Relaxed point defects in AlRuO4 (P21/c)

Each is one defect in a periodic cell, named by the atoms that it adds and removes. Nearby atoms may have rearranged, and its site needn't be the most stable one. Unless it was free, the lattice is the bulk crystal's, which may come from another functional.

One interstitial C atom (Al16CO64Ru16, net moment 2 μB), relaxed in r2SCAN with the lattice free:
97
Lattice="-2.1983 8.9567 4.9126 0.0255 17.9266 -0.0134 -15.1838 17.8986 9.9098" pbc="T T T"
O -1.143 3.168 0.765
O -1.151 7.63 0.794
O -1.121 16.57 0.771
O -2.575 5.84 1.698
O -2.617 14.789 1.721
O -2.536 19.322 1.692
Al -1.103 6.703 2.472
Al -1.134 11.139 2.472
Ru -3.737 13.404 2.494
Ru -3.63 17.937 2.462
Al -1.081 20.225 2.45
O -2.277 8.034 3.226
O -2.227 12.51 3.246
O -2.193 16.999 3.236
O -2.228 21.528 3.216
O -3.706 9.828 4.166
O -3.656 14.345 4.186
O -3.619 18.837 4.157
O -3.663 23.294 4.164
O -6.416 23.731 4.197
Al -2.191 8.943 4.89
Ru -4.857 11.221 4.904
Ru -4.828 15.7 4.873
Ru -4.857 20.178 4.908
Ru -4.857 24.641 4.918
Al -7.652 17.916 5.012
O -6.065 12.593 5.628
O -6.104 16.988 5.64
O -6.096 21.498 5.645
O -5.996 26.037 5.638
O -8.777 16.562 5.748
O -8.753 21.063 5.743
O -3.373 21.064 5.675
O -8.695 25.754 5.72
O -8.753 12.07 5.799
O -7.51 14.35 6.572
O -7.525 18.811 6.616
O -4.809 19.24 6.606
O -7.479 27.772 6.607
O -10.2 14.775 6.703
O -10.194 19.255 6.67
O -7.706 23.27 6.672
O -10.069 28.095 6.724
O -9.901 23.615 6.824
Al -8.588 26.537 7.329
Ru -5.96 13.474 7.361
Al -8.688 15.645 7.413
Ru -11.393 17.899 7.441
Ru -5.982 17.872 7.36
Al -8.67 20.106 7.383
C -8.738 23.491 7.418
Al -8.703 29.259 7.433
Ru -11.438 22.287 7.503
O -7.183 16.526 8.118
O -7.169 21.045 8.099
O -7.16 25.671 8.095
O -7.155 30.027 8.119
O -9.837 17.003 8.159
O -9.906 21.383 8.225
O -9.863 30.444 8.197
O -9.945 25.988 8.275
O -8.64 23.573 8.688
O -8.588 28.091 8.947
O -11.284 18.829 9.111
O -8.598 19.262 9.061
O -11.253 32.268 9.149
O -11.31 23.223 9.176
O -11.324 27.773 9.163
Al -9.698 17.939 9.764
Al -9.778 31.298 9.811
Ru -12.496 20.088 9.902
Al -9.889 22.252 9.931
Al -15.153 22.366 9.898
Ru -12.495 24.61 9.904
Al -15.167 26.865 9.929
Ru -12.501 29.115 9.897
Al -15.11 31.411 9.875
Ru -12.4 33.634 9.877
O -13.689 25.96 10.636
O -13.666 21.444 10.671
O -13.683 30.462 10.653
O -13.647 34.902 10.679
O -15.104 23.288 11.574
O -15.119 27.757 11.585
O -15.081 32.244 11.59
O -15.125 36.755 11.569
Ru -13.62 22.4 12.349
Al -16.252 33.531 12.35
Ru -13.675 35.845 12.363
O -14.793 25.511 13.11
O -14.841 29.961 13.095
O -14.801 34.463 13.109
O -14.775 38.976 13.099
O -16.253 28.136 14.022
O -16.203 32.644 14.036
O -16.208 37.17 14.03
O -16.174 41.65 14.018
